Relaxed structures from a DFT study of Co on W's site beside a vacancy of Se in free-standing monolayer 2H-WSe2

They can include metastable forms and reference structures, such as a clean host or a free molecule. Learned potentials proposed many of the starting structures, and made any amorphous part.

A slab (CoSe71W35, charge -2, net moment 3 μB), relaxed in r2SCAN+rVV10:
107
Lattice="19.7951 0 0 -9.8975 17.143 0 0 0 19" pbc="T T F"
Se 3.24 1.929 7.84
Se 16.554 1.93 7.839
Se -1.651 4.814 7.784
Se 1.65 4.814 7.784
Se 0 7.669 7.843
Se -6.574 13.301 7.83
Se 6.573 13.3 7.83
Se 9.897 13.283 7.819
Se -8.215 16.137 7.785
Se 8.214 16.136 7.783
Se -4.919 16.174 7.814
Se 4.92 16.174 7.815
Se 6.58 1.911 7.875
Se 9.897 1.911 7.893
Se 13.214 1.911 7.875
Se 4.937 4.761 7.877
Se 8.242 4.755 7.899
Se 11.553 4.755 7.899
Se 14.857 4.762 7.877
Se -3.302 7.63 7.867
Se 3.301 7.629 7.868
Se 6.593 7.608 7.887
Se 9.897 7.602 7.894
Se 13.201 7.608 7.887
Se -4.943 10.468 7.873
Se -1.65 10.495 7.864
Se 1.649 10.495 7.864
Se 4.942 10.468 7.873
Se 8.24 10.451 7.874
Se 11.554 10.451 7.874
Se -3.29 13.332 7.866
Se 0 13.344 7.869
Se 3.289 13.332 7.866
Se -1.646 16.199 7.876
Se 1.646 16.199 7.876
Se 0 1.732 7.972
Co 9.895 16.718 9.303
W -1.521 2.982 9.426
W 1.518 2.983 9.426
W 9.897 0.003 9.546
W 4.904 2.854 9.518
W 14.89 2.853 9.517
W -3.266 5.719 9.524
W 0 5.743 9.479
W 3.265 5.718 9.524
W -4.942 8.57 9.543
W -1.65 8.592 9.523
W 1.65 8.592 9.523
W 4.941 8.57 9.543
W 11.552 8.559 9.55
W -6.589 11.427 9.529
W -3.297 11.432 9.534
W 0 11.441 9.533
W 3.296 11.432 9.534
W 6.588 11.426 9.529
W 9.897 11.415 9.521
W 8.236 14.233 9.467
W 11.557 14.234 9.468
W -4.952 14.289 9.51
W -1.648 14.291 9.535
W 1.648 14.291 9.535
W 4.952 14.288 9.51
W -6.56 17.125 9.455
W -3.319 17.136 9.526
W 3.318 17.137 9.526
W 6.563 17.126 9.455
W 8.231 2.847 9.554
W 11.563 2.847 9.554
W 6.58 5.708 9.552
W 9.897 5.703 9.561
W 13.214 5.708 9.552
W 8.242 8.559 9.55
Se -8.347 16.272 11.001
Se 8.346 16.271 11.002
Se 3.114 1.912 11.096
Se 16.68 1.913 11.096
Se 6.544 1.897 11.196
Se 9.897 1.902 11.213
Se 13.25 1.897 11.196
Se 4.905 4.744 11.193
Se 14.89 4.744 11.193
Se -1.576 4.76 11.188
Se 1.575 4.76 11.188
Se 8.232 4.751 11.217
Se 11.563 4.751 11.217
Se -3.28 7.614 11.195
Se 0 7.627 11.17
Se 3.279 7.614 11.195
Se 6.584 7.613 11.214
Se 9.897 7.614 11.217
Se 13.21 7.613 11.213
Se -4.946 10.482 11.201
Se -1.648 10.485 11.197
Se 1.648 10.486 11.197
Se 4.945 10.481 11.201
Se 8.246 10.48 11.195
Se 11.549 10.48 11.195
Se -3.31 13.343 11.189
Se 0 13.342 11.201
Se 3.31 13.344 11.188
Se 9.897 13.341 11.155
Se -6.612 13.351 11.178
Se 6.611 13.35 11.178
Se -4.982 16.192 11.182
Se -1.665 16.196 11.198
Se 1.665 16.196 11.198
Se 4.983 16.192 11.18

A slab (CoSe71W35, charge -2, net moment 3 μB), relaxed in HSE06:
107
Lattice="19.7233 0 0 -9.8616 17.0809 0 0 0 19" pbc="T T F"
Se 3.356 1.901 7.79
Se 6.608 1.9 7.84
Se 9.878 1.895 7.838
Se 13.164 1.89 7.84
Se 8.233 4.748 7.837
Se 11.519 4.742 7.841
Se -1.647 4.835 7.751
Se 1.657 4.751 7.811
Se -3.295 7.631 7.827
Se 3.289 7.607 7.824
Se 6.581 7.595 7.838
Se 9.869 7.593 7.841
Se 13.154 7.594 7.837
Se -1.645 10.445 7.833
Se 1.629 10.437 7.832
Se 4.913 10.423 7.836
Se 8.214 10.436 7.84
Se 11.509 10.441 7.842
Se -4.931 10.45 7.837
Se 6.526 13.239 7.821
Se -6.563 13.284 7.822
Se -3.285 13.287 7.84
Se -0.011 13.28 7.835
Se 3.258 13.26 7.837
Se 9.862 13.283 7.849
Se -4.908 16.125 7.829
Se -1.639 16.129 7.833
Se 1.627 16.122 7.839
Se 4.852 16.074 7.79
Se 16.481 1.841 7.863
Se 14.813 4.746 7.854
Se 4.939 4.765 7.857
Se 0.007 7.592 7.86
Se 8.16 16.091 7.891
Se -8.219 16.182 7.906
W 3.391 0.072 9.499
Se -0.008 1.539 9.497
W 4.965 2.843 9.499
W 11.52 2.839 9.499
W 14.804 2.828 9.499
W 1.879 2.936 9.5
W 8.244 2.851 9.499
W -1.795 3.117 9.5
W -0.005 5.67 9.5
W 3.274 5.742 9.5
W 6.596 5.704 9.499
W 9.873 5.693 9.499
W 13.159 5.698 9.499
W -3.27 5.759 9.5
W 4.925 8.535 9.499
W 8.222 8.542 9.499
W 11.514 8.541 9.499
W -4.933 8.558 9.499
W -1.654 8.559 9.499
W 1.661 8.554 9.499
W -6.565 11.397 9.499
W -3.283 11.389 9.499
W -0.008 11.387 9.499
W 3.266 11.369 9.499
W 6.547 11.364 9.499
W 9.86 11.382 9.499
W -8.168 14.213 9.499
W -4.931 14.228 9.499
W -1.641 14.236 9.499
W 1.625 14.221 9.499
W 4.892 14.206 9.499
W 8.14 14.157 9.499
Co 9.814 16.332 9.498
W 6.426 16.968 9.499
W -3.268 17.071 9.499
W -0.005 17.077 9.499
W 3.272 17.058 9.499
Se 16.48 1.841 11.136
Se 14.812 4.747 11.145
Se 4.94 4.764 11.142
Se 0.007 7.592 11.139
Se 9.862 13.283 11.148
Se 8.16 16.091 11.107
Se -8.22 16.182 11.092
Se 3.356 1.901 11.209
Se 6.608 1.9 11.159
Se 9.878 1.895 11.16
Se 13.163 1.89 11.159
Se 8.233 4.748 11.161
Se 11.519 4.742 11.157
Se -1.647 4.835 11.249
Se 1.657 4.751 11.189
Se -3.295 7.632 11.171
Se 3.289 7.608 11.174
Se 6.581 7.595 11.16
Se 9.869 7.593 11.157
Se 13.154 7.594 11.161
Se -1.645 10.445 11.165
Se 1.629 10.437 11.166
Se 4.914 10.423 11.162
Se 8.214 10.436 11.157
Se 11.509 10.442 11.156
Se -4.931 10.451 11.161
Se 6.526 13.239 11.177
Se -6.563 13.284 11.176
Se -3.285 13.287 11.158
Se -0.011 13.281 11.163
Se 3.258 13.26 11.161
Se -4.908 16.125 11.169
Se -1.639 16.129 11.165
Se 1.627 16.122 11.159
Se 4.852 16.074 11.208

A slab (CoSe71W35, charge -2, net moment 3 μB), relaxed in HSE06:
107
Lattice="19.7233 0 0 -9.8616 17.0809 0 0 0 19" pbc="T T F"
Se -1.651 4.815 7.781
Se 1.651 4.818 7.778
Se 0 7.656 7.843
Se 6.55 13.249 7.846
Se 9.861 13.225 7.834
Se -6.552 13.25 7.847
Se -8.182 16.076 7.801
Se -4.896 16.111 7.826
Se 4.899 16.112 7.83
Se 8.179 16.073 7.798
Se 3.226 1.916 7.854
Se 6.558 1.903 7.884
Se 9.862 1.904 7.903
Se 13.165 1.903 7.885
Se 16.495 1.916 7.853
Se 4.921 4.744 7.883
Se 8.212 4.737 7.909
Se 11.511 4.737 7.909
Se 14.802 4.744 7.884
Se -3.293 7.608 7.875
Se 3.293 7.608 7.875
Se 6.57 7.579 7.897
Se 9.862 7.573 7.905
Se 13.153 7.579 7.897
Se -4.925 10.43 7.883
Se 4.925 10.43 7.883
Se 8.209 10.409 7.887
Se 11.513 10.41 7.888
Se -1.645 10.462 7.872
Se 1.645 10.462 7.872
Se -3.278 13.284 7.878
Se 0 13.298 7.879
Se 3.278 13.284 7.878
Se -1.638 16.14 7.887
Se 1.64 16.14 7.887
Se 0.002 1.768 7.952
Co 9.856 16.639 9.333
W -1.51 2.995 9.416
W 1.507 2.999 9.414
W 4.888 2.846 9.521
W 14.835 2.845 9.522
W -3.257 5.703 9.526
W 0.001 5.736 9.471
W 3.257 5.703 9.526
W -4.925 8.54 9.55
W 4.924 8.54 9.549
W -1.644 8.565 9.525
W 1.644 8.565 9.525
W -6.562 11.381 9.539
W -3.285 11.39 9.541
W 0 11.402 9.538
W 3.285 11.39 9.541
W 6.562 11.38 9.539
W 9.861 11.366 9.532
W -4.931 14.236 9.521
W -1.642 14.239 9.543
W 1.642 14.239 9.543
W 4.931 14.235 9.521
W 8.212 14.165 9.482
W 11.509 14.166 9.483
W -6.533 17.047 9.465
W 6.541 17.049 9.466
W -3.303 17.075 9.534
W 3.303 17.076 9.535
W 9.862 0.004 9.553
W 8.202 2.836 9.56
W 11.521 2.837 9.56
W 6.556 5.687 9.558
W 9.862 5.681 9.568
W 13.167 5.686 9.558
W 8.212 8.524 9.558
W 11.511 8.524 9.558
Se -8.302 16.199 11.024
Se 8.3 16.194 11.028
Se 3.094 1.908 11.083
Se 16.626 1.908 11.087
Se 6.519 1.892 11.199
Se 9.861 1.895 11.217
Se 13.204 1.892 11.199
Se 4.884 4.727 11.194
Se 8.201 4.733 11.219
Se 11.522 4.733 11.22
Se 14.839 4.727 11.195
Se -1.564 4.754 11.183
Se 1.565 4.755 11.184
Se -3.267 7.59 11.195
Se 0 7.603 11.167
Se 3.266 7.589 11.195
Se 6.559 7.583 11.217
Se 9.861 7.583 11.222
Se 13.163 7.584 11.217
Se -4.926 10.441 11.207
Se -1.641 10.448 11.199
Se 1.641 10.448 11.199
Se 4.925 10.441 11.207
Se 8.214 10.435 11.201
Se 11.509 10.436 11.201
Se -6.586 13.296 11.184
Se -3.297 13.294 11.194
Se 0 13.293 11.205
Se 3.297 13.294 11.195
Se 6.585 13.295 11.185
Se 9.861 13.278 11.169
Se -4.957 16.131 11.189
Se -1.657 16.138 11.202
Se 1.658 16.137 11.203
Se 4.96 16.132 11.186

A slab (CoSe71W35, charge -1), relaxed in HSE06:
107
Lattice="19.7233 0 0 -9.8616 17.0809 0 0 0 19" pbc="T T F"
Se 3.319 1.932 7.807
Se 16.404 1.932 7.807
Se -1.657 4.735 7.841
Se 1.657 4.735 7.841
Se -6.54 13.251 7.83
Se 6.54 13.251 7.83
Se 9.862 13.282 7.844
Se -8.144 16.095 7.789
Se -4.884 16.118 7.815
Se 4.884 16.118 7.815
Se 8.144 16.094 7.789
Se 6.583 1.916 7.865
Se 9.861 1.911 7.875
Se 13.139 1.916 7.865
Se 4.939 4.769 7.879
Se 8.22 4.759 7.886
Se 11.503 4.759 7.886
Se 14.784 4.769 7.879
Se -3.286 7.589 7.881
Se 0 7.579 7.88
Se 3.286 7.589 7.881
Se 6.575 7.601 7.888
Se 9.862 7.6 7.892
Se 13.148 7.601 7.888
Se -4.921 10.426 7.878
Se -1.639 10.429 7.874
Se 1.639 10.429 7.874
Se 4.921 10.426 7.878
Se 8.215 10.438 7.876
Se 11.509 10.438 7.876
Se -3.271 13.273 7.863
Se 0 13.278 7.867
Se 3.271 13.273 7.863
Se -1.631 16.134 7.859
Se 1.63 16.134 7.859
Se -0.001 1.564 8.29
Co 9.861 16.445 9.314
W 3.372 0.062 9.447
W 16.351 0.062 9.447
W 9.861 0.005 9.528
W 1.675 2.865 9.465
W 4.926 2.863 9.517
W 8.218 2.855 9.538
W 11.504 2.855 9.538
W 14.797 2.863 9.517
W 18.048 2.865 9.466
W -3.274 5.694 9.542
W 0 5.659 9.524
W 3.274 5.694 9.542
W 6.577 5.707 9.548
W 13.146 5.706 9.548
W -4.924 8.538 9.547
W -1.644 8.535 9.539
W 1.644 8.535 9.539
W 4.924 8.538 9.547
W 8.216 8.552 9.548
W 11.507 8.552 9.548
W -6.563 11.39 9.53
W -3.279 11.383 9.534
W 0 11.383 9.534
W 3.279 11.383 9.534
W 6.563 11.39 9.53
W 9.862 11.399 9.522
W -8.158 14.233 9.472
W -4.927 14.23 9.504
W -1.638 14.237 9.524
W 1.637 14.237 9.524
W 4.926 14.23 9.504
W 8.158 14.233 9.473
W -3.281 17.078 9.51
W 3.281 17.078 9.511
W 9.862 5.702 9.551
Se -8.264 16.236 10.997
Se 8.264 16.235 10.997
Se 9.862 13.344 11.135
Se 3.245 1.903 11.161
Se 6.562 1.896 11.18
Se 9.861 1.899 11.196
Se 13.161 1.896 11.18
Se 16.478 1.903 11.162
Se -1.617 4.696 11.189
Se 1.617 4.696 11.189
Se 4.925 4.746 11.195
Se 8.216 4.747 11.207
Se 11.507 4.747 11.207
Se 14.798 4.746 11.195
Se -3.277 7.583 11.206
Se 0 7.563 11.185
Se 3.277 7.583 11.206
Se 6.573 7.602 11.211
Se 9.862 7.604 11.209
Se 13.151 7.602 11.211
Se -4.925 10.445 11.199
Se -1.64 10.435 11.198
Se 1.64 10.435 11.198
Se 4.925 10.445 11.199
Se 8.221 10.464 11.195
Se 11.503 10.464 11.195
Se -6.571 13.305 11.179
Se -3.289 13.294 11.18
Se 0 13.288 11.189
Se 3.288 13.294 11.18
Se 6.571 13.305 11.179
Se -4.939 16.141 11.157
Se -1.647 16.137 11.184
Se 1.647 16.137 11.184
Se 4.938 16.14 11.157

A slab (CoSe71W35, charge -2, net moment 1 μB), relaxed in HSE06:
107
Lattice="19.7233 0 0 -9.8616 17.0809 0 0 0 19" pbc="T T F"
Se 3.377 1.89 7.776
Se 6.61 1.893 7.837
Se 9.861 1.892 7.837
Se 13.113 1.893 7.836
Se 16.346 1.89 7.776
Se -1.661 4.718 7.81
Se 1.661 4.718 7.81
Se 8.225 4.752 7.836
Se 11.498 4.752 7.836
Se -3.288 7.596 7.826
Se 3.288 7.596 7.826
Se 6.578 7.603 7.837
Se 9.861 7.605 7.841
Se 13.145 7.603 7.837
Se -4.922 10.433 7.839
Se -1.636 10.42 7.834
Se 1.636 10.42 7.834
Se 4.922 10.433 7.84
Se 8.217 10.455 7.84
Se 11.506 10.455 7.84
Se -6.544 13.272 7.815
Se -3.272 13.27 7.839
Se 0 13.267 7.836
Se 3.272 13.27 7.839
Se 6.544 13.272 7.815
Se -4.892 16.113 7.829
Se -1.631 16.118 7.832
Se 1.631 16.118 7.832
Se 4.891 16.113 7.829
Se 4.941 4.76 7.858
Se 14.782 4.761 7.857
Se 0 7.542 7.868
Se 9.862 13.316 7.86
Se -8.191 16.173 7.906
Se 8.191 16.172 7.906
W 3.415 0.078 9.499
W 16.308 0.078 9.499
Se 0 1.499 9.481
W 4.973 2.834 9.5
W 14.75 2.834 9.499
W 1.911 2.901 9.501
W 8.235 2.852 9.498
W 11.488 2.852 9.498
W 17.812 2.901 9.501
W 0 5.607 9.501
W -3.273 5.727 9.5
W 3.273 5.727 9.5
W 6.593 5.71 9.499
W 9.861 5.702 9.498
W 13.13 5.71 9.498
W -4.925 8.538 9.498
W -1.656 8.53 9.499
W 1.656 8.53 9.499
W 4.925 8.538 9.499
W 8.216 8.556 9.498
W 11.507 8.556 9.498
W -6.559 11.392 9.498
W -3.272 11.373 9.498
W 0 11.369 9.498
W 3.272 11.373 9.498
W 6.559 11.392 9.499
W 9.862 11.401 9.498
W -8.132 14.218 9.498
W -4.918 14.212 9.498
W -1.632 14.224 9.498
W 1.632 14.224 9.498
W 4.918 14.212 9.498
W 8.132 14.218 9.498
Co 9.862 16.334 9.493
W -3.257 17.064 9.498
W 0 17.069 9.498
W 3.257 17.064 9.498
Se 4.942 4.76 11.141
Se 14.781 4.76 11.141
Se 0 7.544 11.132
Se 9.862 13.317 11.137
Se -8.196 16.176 11.086
Se 8.196 16.176 11.086
Se 3.379 1.889 11.225
Se 6.612 1.892 11.161
Se 9.862 1.892 11.159
Se 13.112 1.892 11.16
Se 16.345 1.889 11.224
Se -1.662 4.718 11.192
Se 1.662 4.718 11.192
Se 8.225 4.752 11.16
Se 11.498 4.752 11.16
Se -3.289 7.598 11.172
Se 3.288 7.598 11.173
Se 6.579 7.603 11.16
Se 9.862 7.605 11.154
Se 13.144 7.603 11.159
Se -4.922 10.434 11.157
Se -1.636 10.421 11.163
Se 1.636 10.421 11.163
Se 4.922 10.434 11.158
Se 8.217 10.455 11.156
Se 11.506 10.455 11.156
Se -6.545 13.272 11.182
Se -3.272 13.27 11.157
Se 0 13.268 11.159
Se 3.272 13.271 11.158
Se 6.545 13.273 11.182
Se -4.891 16.112 11.168
Se -1.63 16.118 11.164
Se 1.63 16.118 11.164
Se 4.891 16.112 11.168

A slab (CoSe71W35, charge +1), relaxed in rev-vdW-DF2:
107
Lattice="19.8263 0 0 -9.9132 17.1701 0 0 0 19" pbc="T T F"
Se 3.281 1.932 7.804
Se 6.604 1.92 7.839
Se 13.223 1.92 7.839
Se 16.546 1.932 7.804
Se -1.659 4.783 7.771
Se 1.659 4.783 7.772
Se 4.958 4.771 7.85
Se 14.868 4.771 7.85
Se -3.311 7.627 7.846
Se 0 7.646 7.829
Se 3.311 7.627 7.846
Se -1.654 10.497 7.839
Se 1.654 10.497 7.839
Se 8.259 10.476 7.849
Se 11.567 10.476 7.849
Se -6.594 13.332 7.813
Se 6.593 13.332 7.813
Se 9.913 13.326 7.806
Se -3.3 13.352 7.836
Se 0 13.359 7.842
Se 3.3 13.352 7.836
Se -8.263 16.19 7.782
Se -4.942 16.209 7.803
Se -1.65 16.225 7.842
Se 1.65 16.225 7.842
Se 4.942 16.209 7.802
Se 8.263 16.19 7.782
Se 0 1.727 7.915
Se 9.913 1.918 7.858
Se 8.26 4.771 7.866
Se 11.566 4.771 7.866
Se 6.611 7.625 7.858
Se 9.913 7.622 7.867
Se 13.215 7.626 7.858
Se -4.958 10.483 7.851
Se 4.958 10.483 7.851
Co 9.913 16.911 9.296
W -1.558 2.924 9.422
W 1.558 2.923 9.422
W 3.304 0.01 9.454
W 6.593 0.008 9.512
W 9.913 0.006 9.529
W 13.234 0.008 9.512
W 16.522 0.01 9.454
W 4.933 2.858 9.513
W 8.249 2.858 9.54
W 11.577 2.858 9.54
W 14.893 2.858 9.513
W -3.277 5.704 9.52
W 0 5.698 9.481
W 3.277 5.703 9.52
W 6.601 5.723 9.543
W 13.226 5.723 9.543
W -1.655 8.585 9.517
W 1.655 8.585 9.517
W 4.957 8.576 9.536
W 8.259 8.581 9.544
W 11.568 8.581 9.544
W 14.869 8.577 9.536
W -3.305 11.448 9.524
W 0 11.447 9.522
W 3.305 11.448 9.524
W 6.614 11.449 9.525
W 9.913 11.446 9.52
W 13.212 11.449 9.525
W -8.254 14.307 9.471
W -4.966 14.312 9.503
W -1.655 14.315 9.521
W 1.655 14.315 9.521
W 4.966 14.312 9.503
W 8.254 14.306 9.471
W 9.913 5.718 9.55
Se -8.373 16.33 11.023
Se 8.373 16.33 11.023
Se 3.163 1.925 11.133
Se 16.664 1.925 11.133
Se 6.574 1.903 11.208
Se 9.913 1.906 11.218
Se 13.253 1.903 11.208
Se -1.588 4.726 11.192
Se 1.588 4.726 11.191
Se 4.93 4.754 11.205
Se 8.251 4.763 11.226
Se 11.575 4.763 11.226
Se 14.896 4.754 11.205
Se -3.29 7.613 11.205
Se 0 7.609 11.179
Se 3.29 7.613 11.204
Se 6.602 7.629 11.227
Se 9.913 7.629 11.229
Se 13.224 7.629 11.228
Se -4.958 10.497 11.209
Se -1.652 10.491 11.204
Se 1.652 10.491 11.204
Se 4.957 10.497 11.208
Se 8.263 10.502 11.213
Se 11.563 10.502 11.214
Se -6.624 13.381 11.189
Se -3.315 13.365 11.197
Se 0 13.36 11.201
Se 3.315 13.365 11.197
Se 6.624 13.381 11.189
Se 9.913 13.387 11.169
Se -4.991 16.228 11.175
Se -1.666 16.223 11.201
Se 1.666 16.223 11.201
Se 4.992 16.228 11.175

A slab (CoSe71W35, net moment 1 μB), relaxed in rev-vdW-DF2:
107
Lattice="19.8263 0 0 -9.9132 17.1701 0 0 0 19" pbc="T T F"
Se 3.297 1.934 7.795
Se 6.606 1.921 7.841
Se 13.22 1.922 7.841
Se 16.528 1.935 7.795
Se -1.657 4.77 7.788
Se 1.657 4.77 7.788
Se -3.306 7.624 7.849
Se 0 7.637 7.835
Se 3.306 7.624 7.85
Se -1.652 10.491 7.843
Se 1.652 10.491 7.843
Se -6.585 13.327 7.811
Se -3.295 13.348 7.838
Se 3.295 13.348 7.838
Se 6.586 13.328 7.811
Se 9.913 13.339 7.815
Se 0 13.355 7.843
Se -8.231 16.18 7.773
Se -4.932 16.205 7.798
Se -1.647 16.223 7.841
Se 1.647 16.223 7.841
Se 4.933 16.206 7.798
Se 8.233 16.181 7.774
Se 9.913 1.918 7.858
Se 4.958 4.776 7.852
Se 8.26 4.773 7.867
Se 11.566 4.774 7.867
Se 14.868 4.776 7.852
Se 6.609 7.629 7.862
Se 9.913 7.627 7.869
Se 13.217 7.629 7.862
Se -4.953 10.481 7.853
Se 4.953 10.481 7.853
Se 8.259 10.482 7.852
Se 11.567 10.482 7.852
Se -0.001 1.663 7.998
Co 9.916 16.778 9.304
W -1.588 2.896 9.431
W 1.587 2.896 9.431
W 3.335 0.029 9.451
W 6.598 0.003 9.511
W 9.913 0.005 9.529
W 13.228 0.003 9.511
W 16.491 0.03 9.451
W 4.936 2.863 9.512
W 8.252 2.86 9.539
W 11.574 2.86 9.539
W 14.89 2.863 9.512
W -3.279 5.707 9.525
W 0 5.7 9.493
W 3.279 5.707 9.525
W 6.602 5.725 9.544
W 13.224 5.726 9.543
W -4.952 8.577 9.538
W -1.652 8.582 9.522
W 1.652 8.582 9.523
W 4.952 8.577 9.539
W 8.258 8.586 9.545
W 11.568 8.586 9.544
W -6.608 11.449 9.526
W -3.301 11.445 9.526
W 0 11.446 9.525
W 3.301 11.446 9.526
W 6.608 11.449 9.526
W 9.913 11.451 9.52
W -8.229 14.312 9.47
W -4.96 14.308 9.502
W -1.652 14.313 9.521
W 1.652 14.313 9.521
W 4.961 14.309 9.503
W 8.23 14.313 9.471
W 9.913 5.721 9.55
Se -8.345 16.322 11.024
Se 8.347 16.324 11.023
Se 3.186 1.92 11.146
Se 16.639 1.921 11.147
Se 6.577 1.903 11.204
Se 9.913 1.906 11.216
Se 13.249 1.903 11.204
Se -1.596 4.716 11.192
Se 1.596 4.716 11.192
Se 4.933 4.757 11.207
Se 8.252 4.765 11.225
Se 11.574 4.765 11.225
Se 14.893 4.757 11.207
Se -3.289 7.612 11.209
Se 0 7.606 11.187
Se 3.289 7.612 11.209
Se 6.602 7.632 11.227
Se 9.913 7.633 11.227
Se 13.225 7.632 11.226
Se -4.954 10.496 11.21
Se -1.65 10.489 11.207
Se 1.65 10.489 11.207
Se 4.954 10.497 11.21
Se 8.264 10.508 11.212
Se 11.563 10.508 11.212
Se -6.617 13.378 11.191
Se -3.311 13.363 11.197
Se 0 13.358 11.203
Se 3.311 13.363 11.197
Se 6.617 13.379 11.191
Se 9.913 13.401 11.159
Se -4.984 16.226 11.175
Se -1.664 16.222 11.2
Se 1.664 16.222 11.2
Se 4.984 16.226 11.175

A slab (CoSe71W35, charge -1), relaxed in rev-vdW-DF2:
107
Lattice="19.8263 0 0 -9.9132 17.1701 0 0 0 19" pbc="T T F"
Se 3.34 1.938 7.782
Se 6.621 1.919 7.836
Se 9.913 1.913 7.839
Se 13.205 1.919 7.836
Se 16.486 1.938 7.782
Se -1.668 4.749 7.824
Se 1.668 4.749 7.825
Se 8.263 4.777 7.842
Se 11.563 4.777 7.842
Se -3.301 7.629 7.836
Se 3.301 7.629 7.836
Se 6.607 7.634 7.84
Se 9.913 7.634 7.841
Se 13.219 7.635 7.84
Se -4.939 10.475 7.83
Se -1.644 10.478 7.832
Se 1.644 10.478 7.832
Se 4.939 10.475 7.83
Se 8.253 10.487 7.821
Se 11.573 10.487 7.821
Se -6.556 13.308 7.772
Se -3.282 13.34 7.824
Se 0 13.344 7.829
Se 3.282 13.34 7.824
Se 6.556 13.308 7.772
Se 9.913 13.348 7.8
Se -8.169 16.18 7.767
Se -4.911 16.202 7.789
Se -1.641 16.215 7.826
Se 1.64 16.215 7.826
Se 4.91 16.202 7.789
Se 8.169 16.18 7.767
Se 4.959 4.793 7.856
Se 14.868 4.793 7.855
Se 0 7.601 7.861
Se 0 1.442 8.893
Co 9.913 16.352 9.319
W -8.165 14.284 9.445
W 8.165 14.284 9.444
W 3.408 0.068 9.458
W 16.418 0.067 9.458
W 1.785 2.914 9.519
W 4.962 2.868 9.515
W 8.266 2.868 9.521
W 11.56 2.868 9.52
W 14.864 2.869 9.514
W 18.041 2.914 9.518
W -3.291 5.747 9.536
W 0 5.666 9.526
W 3.291 5.747 9.536
W 6.618 5.736 9.526
W 9.913 5.728 9.523
W 13.208 5.736 9.526
W -4.948 8.58 9.521
W -1.659 8.581 9.523
W 1.659 8.581 9.523
W 4.948 8.58 9.521
W 8.258 8.593 9.515
W 11.569 8.593 9.515
W -6.592 11.443 9.499
W -3.292 11.436 9.51
W 0 11.438 9.514
W 3.292 11.437 9.51
W 6.592 11.443 9.499
W 9.913 11.446 9.485
W -4.951 14.293 9.486
W -1.643 14.307 9.508
W 1.643 14.307 9.508
W 4.951 14.293 9.485
W -3.295 17.16 9.504
W 0 17.168 9.515
W 3.295 17.16 9.503
Se -8.304 16.281 11.001
Se 8.304 16.281 11.001
Se 9.913 13.393 11.113
Se 3.323 1.899 11.214
Se 6.615 1.904 11.19
Se 9.913 1.906 11.199
Se 13.212 1.904 11.19
Se 16.503 1.899 11.213
Se -1.649 4.753 11.233
Se 1.648 4.753 11.233
Se 4.962 4.78 11.197
Se 8.264 4.774 11.206
Se 11.562 4.773 11.206
Se 14.864 4.78 11.196
Se -3.303 7.641 11.216
Se 0 7.605 11.185
Se 3.303 7.641 11.216
Se 6.612 7.644 11.203
Se 9.913 7.644 11.196
Se 13.214 7.644 11.203
Se -4.952 10.495 11.191
Se -1.648 10.49 11.2
Se 1.648 10.49 11.2
Se 4.952 10.495 11.191
Se 8.264 10.513 11.179
Se 11.562 10.513 11.179
Se -6.596 13.353 11.184
Se -3.302 13.353 11.179
Se 0 13.351 11.192
Se 3.302 13.354 11.179
Se 6.596 13.353 11.183
Se -4.954 16.203 11.175
Se -1.652 16.213 11.193
Se 1.652 16.213 11.193
Se 4.954 16.203 11.175

A slab (CoSe71W35, charge -2, net moment 1 μB), relaxed in rev-vdW-DF2:
107
Lattice="19.8263 0 0 -9.9132 17.1701 0 0 0 19" pbc="T T F"
Se 3.388 1.902 7.754
Se 6.642 1.905 7.818
Se 9.913 1.903 7.819
Se 13.184 1.905 7.818
Se 16.439 1.902 7.754
Se -1.665 4.74 7.789
Se 1.665 4.74 7.789
Se 4.965 4.785 7.838
Se 8.267 4.777 7.818
Se 11.56 4.777 7.818
Se 14.861 4.785 7.838
Se -3.304 7.636 7.806
Se 0 7.586 7.848
Se 3.304 7.636 7.807
Se 6.611 7.644 7.819
Se 9.913 7.647 7.824
Se 13.215 7.644 7.819
Se -4.947 10.489 7.821
Se -1.644 10.477 7.815
Se 1.644 10.477 7.815
Se 4.947 10.489 7.821
Se 8.259 10.513 7.823
Se 11.567 10.513 7.823
Se -6.578 13.344 7.794
Se -3.289 13.341 7.822
Se 0 13.339 7.818
Se 3.289 13.341 7.822
Se 6.578 13.344 7.794
Se 9.913 13.392 7.845
Se -4.919 16.196 7.805
Se -1.641 16.205 7.815
Se 1.641 16.205 7.815
Se 4.918 16.195 7.805
Se -8.236 16.264 7.894
Se 8.236 16.264 7.894
W 3.44 0.079 9.5
W 16.386 0.079 9.5
Se 0 1.498 9.5
W 4.994 2.85 9.5
W 14.832 2.85 9.5
W 1.92 2.92 9.5
W 8.276 2.867 9.5
W 11.55 2.867 9.5
W 17.907 2.92 9.5
W 0 5.639 9.5
W 6.626 5.74 9.5
W 9.913 5.732 9.5
W 13.201 5.74 9.5
W -3.287 5.756 9.5
W 3.287 5.756 9.5
W -4.948 8.583 9.5
W -1.665 8.577 9.5
W 1.665 8.577 9.5
W 4.948 8.583 9.5
W 8.258 8.603 9.5
W 11.568 8.603 9.5
W -3.289 11.434 9.5
W 0 11.432 9.5
W 3.289 11.434 9.5
W -6.592 11.455 9.5
W 6.592 11.455 9.5
W 9.913 11.464 9.5
W -8.164 14.302 9.5
W -4.944 14.29 9.5
W -1.64 14.3 9.5
W 1.64 14.3 9.5
W 4.944 14.29 9.5
W 8.164 14.302 9.5
Co 9.913 16.399 9.5
W -3.281 17.154 9.5
W 0 17.16 9.5
W 3.281 17.154 9.5
Se -8.236 16.264 11.106
Se 8.236 16.264 11.106
Se 3.388 1.902 11.246
Se 6.642 1.905 11.182
Se 9.913 1.903 11.18
Se 13.184 1.905 11.181
Se 16.439 1.901 11.246
Se -1.665 4.74 11.211
Se 1.665 4.74 11.211
Se 4.966 4.785 11.162
Se 8.267 4.777 11.181
Se 11.56 4.777 11.181
Se 14.861 4.785 11.162
Se -3.304 7.636 11.193
Se 0 7.586 11.152
Se 3.304 7.636 11.193
Se 6.611 7.644 11.18
Se 9.913 7.647 11.175
Se 13.215 7.644 11.18
Se -4.947 10.489 11.179
Se -1.644 10.477 11.185
Se 1.644 10.477 11.185
Se 4.947 10.489 11.178
Se 8.26 10.513 11.177
Se 11.567 10.513 11.177
Se -6.578 13.344 11.206
Se -3.289 13.341 11.178
Se 0 13.339 11.182
Se 3.289 13.341 11.178
Se 6.578 13.344 11.206
Se 9.913 13.392 11.154
Se -4.918 16.195 11.195
Se -1.641 16.205 11.184
Se 1.641 16.205 11.184
Se 4.918 16.195 11.194
